Relaxed structures: InAs/InP on In0.81Al0.19As(001)

Each layer is strained to the substrate's lattice, and an alloy is one quasirandom cell.

Bulk InP, strained in its (001) plane (InP), relaxed in r2SCAN+rVV10:
{"group": "I-4m2", "cell": {"a": 4.247, "c": 5.744}, "sites": [["In", "2a", 0, 0, 0], ["P", "2d", 0, 0.5, 0.75]]}

A superlattice of the two layers (6 As, 12 In and 6 P atoms), relaxed in r2SCAN:
24
Lattice="4.2469 0 0 0 4.2469 0 0 0 35.769" pbc="T T T"
In 0 0 0.756
As 2.123 0 2.3
In 2.123 2.123 3.844
As 0 2.123 5.39
In 0 0 6.936
As 2.123 0 8.481
In 2.123 2.123 10.025
As 0 2.123 11.568
In 0 0 13.111
As 2.123 0 14.652
In 2.123 2.123 16.192
As 0 2.123 17.733
In 0 0 19.271
P 2.123 0 20.709
In 2.123 2.123 22.144
P 0 2.123 23.578
In 0 0 25.014
P 2.123 0 26.449
In 2.123 2.123 27.886
P 0 2.123 29.323
In 0 0 30.761
P 2.123 0 32.199
In 2.123 2.123 33.64
P 0 2.123 35.079
